Relaxed structures: amorphous Si19As15Se66

A learned potential made each cell by melting and quenching, and DFT then relaxed it at 0 K.

A cell of the glass, with its volume free (As14Se65Si19), relaxed in r2SCAN+rVV10:
98
Lattice="14.4019 0 0 0 14.4019 0 0 0 14.4019" pbc="T T T"
Se 4.404 12.736 0.219
Se 8.14 13.157 0.181
Se 3.618 5.936 0.581
Se 13.81 9.294 0.556
Se 11.185 2.63 0.827
Se 7.274 5.233 0.819
Si 1.338 8.119 0.941
As 12.031 4.906 1.194
As 8.78 11.215 1.643
As 7.901 2.977 1.702
Se 5.755 1.967 2.152
Se 6.558 10.36 2.213
As 5.593 12.546 2.339
Si 2.986 5.976 2.765
Se 13.658 1.399 3.027
Se 1.98 3.96 3
Se 10.467 5.043 3.09
Se 9.54 7.23 3.128
Se 1.637 7.793 3.17
Se 11.764 9.947 3.347
Se 3.416 11.979 3.327
Se 9.322 12.771 3.287
Se 5.026 6.135 3.803
Se 11.496 1.692 3.944
Se 0.03 12.193 4.273
As 5.57 2.761 4.417
As 11.655 12.105 4.448
Se 2.35 0.732 4.517
Si 0.14 14.365 4.613
Se 7.93 3.246 4.933
Si 1.391 4.097 5.193
Se 9.556 7.78 5.398
Se 13.561 4.414 5.482
Si 11.432 9.148 5.454
Si 3.926 11.571 5.504
Se 5.681 0.681 5.733
Se 6.19 11.294 5.75
Si 12.538 2.389 5.869
Se 13.378 8.043 5.925
Si 4.32 6.136 5.972
Se 2.504 9.832 6.027
Se 2.339 2.332 6.267
Se 2.059 6.047 6.263
Si 7.669 1.486 6.375
Se 9.351 14.338 6.36
Se 13.585 0.514 6.625
Se 11.072 11.048 6.625
Se 5.258 8.015 6.881
Se 3.171 13.025 7.162
Se 5.386 4.556 7.264
Se 11.078 3.179 7.431
Si 2.179 11.106 7.877
Si 9.944 1.305 8.088
Si 6.243 6.464 8.177
As 5.895 11.248 8.172
As 13.699 7.924 8.336
Se 8.491 6.383 8.476
Se 7.888 2.182 8.595
Se -0.001 11.316 8.582
Se 7.911 9.996 8.68
Se 6.741 13.393 8.825
Se 13.396 5.627 9.11
Se 11.584 8.566 9.315
Se 4.282 1.555 9.351
Se 0.486 1.293 9.635
Se 11.2 0.318 9.698
Se 3.148 10.323 9.785
Se 2.634 4.408 10.055
As 4.849 13.728 10.259
As 5.005 4.019 10.375
Se 5.529 6.89 10.358
Si 2.366 2.173 10.483
As 11.572 6.418 10.476
Si 0.999 10.549 10.489
Si 7.813 6.668 10.643
Si 8.145 10.415 10.924
Se 0.563 8.516 11.417
Se 10.084 11.537 11.449
As 9.611 13.942 11.389
Se 8.375 4.637 11.528
Se 8.807 8.343 11.84
As 14.324 1.114 12.011
Se 6.152 10.93 11.974
Se 6.012 0.33 12.09
Se 13.352 3.268 12.335
Se 0.644 11.918 12.292
Se 2.246 1.569 12.655
Se 4.823 3.931 12.74
Se 12.447 7.119 12.68
As 11.083 2.474 12.837
Se 11.234 0.06 13.123
Si 7.039 4.084 13.292
Si 0.842 9.869 13.273
Si 6.283 12.817 13.345
Se 7.898 2.056 13.84
Se 10.724 6.209 14.047
Se 1.349 6.094 14.259
Se 2.832 9.517 14.318

A cell of the glass, with its volume free (As16Se67Si19), relaxed in r2SCAN+rVV10:
102
Lattice="14.7434 0 0 0 14.7434 0 0 0 14.7434" pbc="T T T"
As 8.601 5.814 0.057
Se 2.834 7.259 0.155
As 11.11 8.658 0.224
Se 6.184 5.733 0.478
Se 8.275 14.265 0.685
Se 2.77 10.632 1.183
Si 6.055 13.908 1.214
Se 9.076 7.913 1.265
Si 2.011 8.594 1.816
Se 14.48 8.575 1.918
Se 5.236 1.094 2.15
Se 5.722 11.988 2.338
Se 9.944 2.04 2.624
Se 1.872 13.757 2.72
Si 9.384 14.564 2.69
Se 0.028 5.055 2.793
Se 11.381 13.43 2.774
Se 13.644 1.767 3.009
Si 3.475 0.479 3.46
Se 9.02 10.621 3.472
Si 0.371 7.165 3.596
Se 2.485 2.538 3.722
Se 5.439 4.478 3.677
As 7.298 6.037 3.713
Se 6.105 8.168 3.797
Se 2.532 7.806 3.901
Si 7.308 12.057 3.972
Si 11.688 2.289 4.11
Se 12.515 10.167 4.103
Si 10.871 11.744 4.222
Se 11.433 4.546 4.496
Se 8.056 14.151 4.505
Si 0.483 1.954 4.69
Si 13.657 4.958 4.771
Si 1.902 13.477 4.996
Se 4.028 14.205 5.433
Se 13.96 7.079 5.563
Se 6.084 11.199 5.683
Se 1.427 11.374 5.683
As 7.19 9.033 5.755
Si 5.718 4.444 5.93
Se 0.406 0.13 6.06
Se 11.642 1.121 6.05
Se 7.675 5.623 6.091
Se 14.688 3.544 6.235
Si 12.099 10.198 6.358
Se 11.056 12.238 6.459
Se 3.765 5.367 6.628
Se 9.46 1.897 6.712
Se 6.074 2.283 6.652
Se 10.809 8.393 6.872
Se 5.538 8.431 7.475
As 0.097 12.129 7.565
Se 8.807 14.649 7.739
Se 13.782 9.98 7.885
Se 8.421 10.877 8.372
Si 5.532 2.616 8.856
As 3.797 5.09 9.037
Se 0.478 5.648 9.015
Si 7 9.211 9.005
As 10.156 9.294 9.026
Se 2.885 8.401 9.137
Se 3.277 2.69 9.2
Se 1.846 12.018 9.224
Se 8.546 7.574 9.438
Se 6.189 4.665 9.521
As 8.714 0.939 9.905
Se 6.267 0.807 10.059
Se 0.812 7.681 10.149
As 0.281 3.665 10.456
As 1.129 13.913 10.543
Se 12.15 14.666 10.522
Se 5.868 10.19 10.707
Se 12.34 7.558 10.854
Si 4.087 8.818 11.049
Se 3.435 14.2 11.193
Se 8.531 13.682 11.258
As 10.775 12.844 11.405
Se 12.934 4.118 11.57
As 12.249 9.857 11.674
Se 4.578 6.765 11.95
Se 1.879 3.847 12.261
Se 2.761 10.099 12.377
Se 0.116 12.71 12.392
Si 13.187 14.269 12.527
Se 8.239 6.796 12.638
Se 8.48 2.967 12.796
As 6.957 1.379 12.926
As 13.603 7.016 12.871
Se 10.197 9.724 12.938
Se 4.799 2.412 13.286
Se 14.509 1.133 13.392
Se 13.863 9.39 13.394
As 3.46 0.418 13.456
Si 6.202 7.25 13.506
Se 11.496 13.346 13.7
As 13.312 3.205 13.766
Se 5.045 13.367 13.975
Se 0.618 4.394 14.175
Si 3.675 9.308 14.307
Se 11.794 6.416 14.39
Se 5.955 9.369 14.358

A cell of the glass, with its volume free (As14Se65Si19), relaxed in r2SCAN+rVV10:
98
Lattice="14.4141 0 0 0 14.4141 0 0 0 14.4141" pbc="T T T"
Se 12.623 4.094 0.198
Se 10.038 0.845 0.524
As 9.969 11.919 0.794
Se 9.397 9.539 1.06
As 6.577 4.68 1.349
Se 7.689 12.459 1.323
Si 13.974 9.148 1.433
As 7.883 0.456 1.565
Se 1.752 8.494 1.555
Se 6.491 7.1 1.696
Si 0.691 1.765 1.811
Se 4.225 13.3 1.824
Se 12.584 7.402 1.932
Se 0.443 13.893 1.887
Se 8.74 4.016 2.28
Se 13.055 2.599 2.422
Si 10.883 8.759 2.613
Si 2.418 14.129 2.992
Se 2.461 1.98 3.237
Se 5.245 4.366 3.304
Se 14.023 10.469 3.282
Se 4.783 10.137 3.538
Se 9.707 7.09 3.703
Se 11.691 10.601 3.749
As 5.899 2.118 3.866
As 4.905 12.503 4.015
Se 9.98 1.517 4.116
Si 8.171 2.945 4.205
Se 0.12 4.962 4.324
Se 13.485 1.441 4.686
Se 8.493 10.405 4.75
Se 2.701 13.006 4.953
Si 8.436 8.19 5.235
Se 6.284 7.416 5.349
Si 5.43 9.519 5.627
As 13.377 3.448 5.921
As 0.554 6.664 5.88
Se 4.87 2.373 6.057
Se 12.538 7.023 6.1
Se 10.904 12.999 6.141
Si 9.854 0.612 6.203
Se 8.293 3.997 6.255
Se 6.951 11.048 6.472
Se 7.657 0.237 6.666
Se 3.584 9.346 6.943
Se 14.129 10.15 6.915
Si 6.905 2.366 7.069
Se 0.984 3.163 7.23
Se 9.087 7.532 7.345
Se 14.394 14.127 7.327
As 12.526 8.622 7.816
Si 12.139 14.006 7.767
Se 11.07 1.615 7.887
Se 0.951 5.386 7.951
As 10.117 9.523 8.087
Se 4.939 12.436 8.605
Se 5.241 5.916 8.827
Se 0.908 10.768 8.814
As 4.51 3.633 9.184
As 4.056 10.22 9.167
Si 0.023 12.844 9.207
Se 6.693 2.631 9.305
Se 8.726 12.327 9.475
Se 10.541 5.192 9.662
Se 12.204 12.784 9.709
Se 13.362 7.841 9.877
Se 6.218 9.503 9.97
Si 6.592 11.747 10.036
Se 3.553 6.932 10.12
Se 1.894 1.252 10.204
As 14.022 2.177 10.233
Se 9.976 9.032 10.398
Si 11.239 7.112 10.558
Se 1.414 13.493 10.907
Se 9.213 0.876 11.269
Se 0.079 4.28 11.35
Se 4.326 3.626 11.599
Si 8.647 13.108 11.643
Si 4.532 5.858 11.907
As 11.108 4.348 12.037
Se 6.434 12.735 12.095
Se 13.086 1.198 12.25
Se 1.563 8.676 12.241
Se 6.589 6.719 12.366
As 0.309 10.746 12.471
Se 11.428 6.648 12.761
Se 10.115 11.784 12.76
Se 8.863 4.051 12.987
Si 14.01 3.045 13.236
Si 8.76 1.807 13.29
Se 3.481 6.15 13.917
Se 12.975 9.993 13.97
Se 1.957 11.688 13.956
Se 6.662 1.391 14.077
Si 2.606 9.519 14.087
Se 4.869 9.65 14.125
Si 5.383 7.416 14.174
Se 1.566 2.602 14.294

A cell of the glass, with its volume free (As16Se67Si19), relaxed in r2SCAN+rVV10:
102
Lattice="14.6195 0 0 0 14.6195 0 0 0 14.6195" pbc="T T T"
Se 1.513 3.83 0.233
Si 13.496 7.53 0.182
Se 12.919 5.344 0.493
Se 5.498 13.548 0.548
Si 4.11 0.769 0.555
Se 1.078 7.541 0.798
Se 9.421 10.593 0.794
Si 3.513 3.474 1.31
Si 0.401 5.42 1.411
Si 10.365 8.651 1.548
Se 6.332 8.608 1.614
Se 12.609 8.888 1.795
Se 7.655 5.106 1.969
Se 0.168 12.953 2.246
Se 3.97 5.406 2.364
Se 3.66 1.58 2.641
Se 11.466 14.608 2.688
Se 0.029 1.802 2.887
Si 7.561 7.181 2.896
Se 8.284 13.102 2.899
Se 11.361 3.971 3.025
Se 3.483 11.674 3.459
Si 13.599 14.497 3.478
As 5.925 4.64 3.623
Se 9.568 7.994 3.593
Se 8.228 2.222 3.721
Se 0.296 5.268 3.683
Si 13.447 3.5 3.836
Si 1.289 12.007 3.993
Si 10.277 13.153 4.008
Se 0.127 10.102 4.332
Se 11.378 11.214 4.256
Si 7.925 0.104 4.47
As 10.411 2.543 4.778
Se 6.319 6.749 4.753
Se 5.732 14.241 4.933
Se 3.185 8.437 5.417
Se 6.256 10.348 5.52
As 3.925 10.736 5.677
Se 1.341 13.493 5.744
Se 13.655 14.013 5.722
Se 9.607 14.18 5.976
Se 13.241 3.104 6.076
As 11.942 5.181 6.301
Se 9.717 4.276 6.365
As 1.141 9.38 6.386
Se 14.338 7.467 6.493
As 10.96 10.89 6.672
Se 10.791 8.504 6.859
Si 5.335 0.464 7.033
Se 3.887 5.08 7.015
As 7.115 12.031 7.102
Se 6.707 2.274 7.311
Se 3.333 1.467 7.545
Se 13.138 10.95 7.658
Si 4.736 3.208 8.044
As 12.819 8.548 8.176
Se 7.071 6.048 8.349
Se 5.339 13.166 8.311
Se 4.255 8.797 8.472
Se 11.995 5.655 8.743
Se 7.734 10.292 8.673
Se 0.547 3.61 8.764
As 4.688 6.43 8.896
Se 9.772 11.249 9.461
Si 14.115 5.36 9.71
Se 0.748 7.304 9.701
Si 6.996 4.749 10.206
Se 8.427 3.03 10.286
Se 4.964 3.637 10.298
Se 11.445 1.837 10.588
Se 1.26 13.885 10.71
Se 3.737 8.935 10.78
As 14.607 2.474 10.873
As 2.43 11.631 10.903
Se 12.49 13.229 11.006
Se 7.283 8.18 11.055
Se 0.282 10.556 11.107
As 10.422 3.928 11.303
Se 2.3 2.642 11.592
Se 9.94 10.56 11.737
Se 4.756 14.527 11.662
Se 13.798 4.587 11.824
As 0.753 8.311 11.94
Si 2.581 0.468 12.115
Se 7.19 6.048 12.12
Se 6.537 11.484 12.168
As 5.573 9.253 12.373
Si 10.922 12.481 12.501
Se 13.05 8.081 12.611
Si 11.104 1.242 12.781
As 13.795 13.373 13.046
Se 9.516 14.21 13.012
Si 4.864 12.745 13.102
Se 2.962 11.48 13.274
Se 10.168 3.133 13.609
Se 13.124 0.996 13.826
Se 12.237 11.916 14.247
Se 2.068 0.161 14.329
Se 4.936 2.712 14.271
As 7.898 8.987 14.433
Se 9.597 7.209 14.573

A cell of the glass, with its volume free (As14Se65Si19), relaxed in r2SCAN+rVV10:
98
Lattice="14.5243 0 0 0 14.5243 0 0 0 14.5243" pbc="T T T"
Se 1.509 4.288 0.207
As 12.536 0.114 0.296
Se 10.339 1.082 0.453
Si 4.64 1.18 0.741
As 1.17 9.249 0.673
Se 13.843 1.97 1.125
Se 4.928 3.41 1.146
Se 2.562 7.429 1.426
As 1.336 12.654 1.461
As 10.268 6.505 1.784
Se 13.714 11.453 1.792
Si 9.994 0.345 2.597
Se 10.325 12.625 2.578
As 12.648 13.446 2.596
Se 13.825 6.365 2.692
Se 10.819 8.693 2.681
Se 4.677 0.36 2.851
Se 11.894 5.033 2.927
Se 7.202 10.038 2.898
Se 2.939 11.638 2.977
Se 0.995 14.469 3.035
Si 4.402 2.608 3.224
Se 8.265 6.364 3.176
Se 8.043 1.265 3.317
Si 8.761 8.537 3.673
Se 2.29 2.897 4.041
As 9.624 3.009 3.978
Se 11.434 1.354 4.089
Se 1.005 8.972 4.512
Se 2.718 5.169 4.558
Se 5.955 3.409 4.694
As 1.741 12.878 4.713
As 14.221 6.952 5.018
Si 7.173 10.596 5.109
Se 5.225 7.277 5.238
Se 7.642 12.795 5.541
Si 4.746 5.085 5.621
Se 12.21 8.174 5.608
Se 13.133 11.601 5.697
Se 8.761 9.113 5.881
Se 3.428 14.194 5.859
As 10.648 5.385 6.061
Se 5.148 10.515 6.148
Se 12.793 4.216 6.244
Se 9.168 3.413 6.291
Si 0.138 10.012 6.354
Se 14.412 0.471 6.548
As 6.112 12.442 7.395
Si 13.214 13.195 7.352
Se 1.884 10.988 7.502
Se 13.433 8.525 7.635
As 4.91 7.422 7.658
Se 11.017 13.661 7.793
As 1.918 14.459 7.759
Se 5.659 1.685 7.919
Se 5.159 5.004 7.856
Se 2.495 7.273 7.888
Se 2.352 2.215 8.407
Se 10.728 6.043 8.401
Si 12.426 4.53 8.467
Se 7.996 11.416 8.5
Se 7.712 0.651 8.685
Si 2.221 9.25 8.963
Se 13.908 12.547 9.433
Se 11.96 2.55 9.55
Si 4.171 1.536 9.618
Se 14.223 5.218 9.682
Si 11.643 12.493 9.671
Se 10.895 10.329 9.814
Se 8.536 3.885 10.097
Se 4.048 9.645 10.295
Se 0.576 9.088 10.538
Se 3.931 13.993 10.618
Se 7.438 11.389 10.815
Se 7.572 0.438 10.965
Si 13.404 3.533 11.002
Se 6.292 6.304 11.338
Se 4.541 2.842 11.437
Si 9.652 11.339 11.462
As 9.103 2.229 11.742
Se 10.829 13.292 11.651
Si 2.483 8.868 11.798
Se 0.343 2.015 11.862
As 8.464 8.518 11.853
Si 8.158 5.124 11.963
Se 2.882 6.651 12.258
Si 4.339 0.788 12.44
Se 9.742 6.591 12.66
Se 12.573 4.413 12.964
Se 6.393 8.02 12.954
Se 9.495 10.137 13.374
Se 7.985 3.476 13.517
Se 2.582 10.336 13.521
Se 6.112 0.224 13.804
Si 14.297 3.153 13.766
Se 14.254 7.789 13.876
Se 2.726 0.741 14.059
Si 1.577 6.464 14.12

A cell of the glass, with its volume free (As16Se67Si19), relaxed in r2SCAN+rVV10:
102
Lattice="14.5995 0 0 0 14.5995 0 0 0 14.5995" pbc="T T T"
Se 8.017 2.068 0.201
Se 13.254 7.894 0.414
Si 4.897 7.037 0.561
As 1.029 8.565 0.56
Se 3.827 12.409 0.618
Si 8.592 12.362 0.642
Se 0.775 4.709 0.665
Si 5.209 10.622 0.876
Se 7.128 7.292 0.986
Se 11.884 4.454 1.128
Se 10.431 11.168 1.328
Si 13.611 5.94 1.504
Se 0.582 13.629 1.607
Se 11.223 0.79 1.716
Si 8.95 0.915 1.937
As 6.805 3.161 2.032
Se 4.857 1.62 2.058
Se 7.794 13.574 2.394
As 2.279 12.139 2.492
Se 1.106 9.994 2.552
Se 4.081 6.805 2.674
Se 10.509 7.605 2.673
Si 6.061 7.916 2.921
Se 5.651 10.192 3.077
Se 14.09 2.093 3.272
As 11.757 13.844 3.476
Se 8.406 2.325 3.63
Se 14.01 6.314 3.709
As 14.222 14.33 3.731
Se 9.01 8.594 4.182
Si 4.617 1.566 4.292
Si 11.851 6.704 4.323
Se 2.243 4.475 4.413
Se 7.199 7.177 4.733
Si 1.096 2.57 4.787
Se 2.592 0.81 5.047
Se 5.413 3.499 5.242
Se 10.907 4.834 5.24
Se 9.766 11.659 5.271
Se 5.952 0.048 5.416
Se 1.69 11.769 5.449
Se 11.266 0.611 5.497
As 1.299 9.334 5.544
Se 3.618 8.652 5.77
Se 12.198 11.608 5.991
Se 12.03 8.053 6.139
Si 10.766 13.263 6.529
Si 6.166 1.914 6.701
Se 0.161 3.062 6.813
As 2.208 4.393 6.892
Si 11.131 6.181 7.066
Se 7.956 10.429 7.221
As 0.133 11.941 7.241
Se 8.19 2.343 7.634
Se 4.957 6.053 7.642
Se 1.174 6.452 7.558
Se 0.466 9.638 7.869
As 3.218 7.758 7.959
Se 9.1 6.27 8.125
Se 4.813 1.99 8.581
Se 6.248 9.356 8.622
Se 5.719 13.128 8.593
Se 1.459 13.44 8.571
Se 9.981 13.424 8.64
Se 12.474 5.555 8.793
Si 9.279 11.227 8.955
Se 10.962 9.688 9.108
Si 6.854 2.453 9.512
Si 10.405 5.363 9.746
Si 5.024 5.524 9.848
Si 6.098 11.264 9.83
As 14.119 14.168 9.791
Se 0.239 1.781 10.357
Se 10.27 3.156 10.362
As 4.208 13.663 10.383
Se 3.153 4.435 10.617
Se 6.921 4.496 10.556
Se 13.618 8.557 10.834
As 12.412 10.645 10.788
Se 8.134 11.398 10.905
Se 7.551 0.825 10.967
Se 4.932 7.474 11.086
Se 4.389 11.395 11.32
As 1.217 9.216 11.584
Se 10.088 6.361 11.759
Se 14.421 13.064 11.912
Se 5.519 0.421 12.009
Si 3.398 6.145 12.111
Se 13.207 4.689 12.251
As 10.829 4.177 12.5
Se 1.307 6.975 12.513
As 1.003 1.776 12.622
Se 11.105 10.235 12.759
Se 1.743 14.116 12.753
Se 9.496 13.574 13.545
Se 0.739 10.409 13.669
Se 13.612 1.48 14.004
Se 4.315 5.184 13.981
As 11.498 12.223 14.038
Se 4.113 8.99 14.236
Se 7.038 11.042 14.181
Si 13.537 3.741 14.289
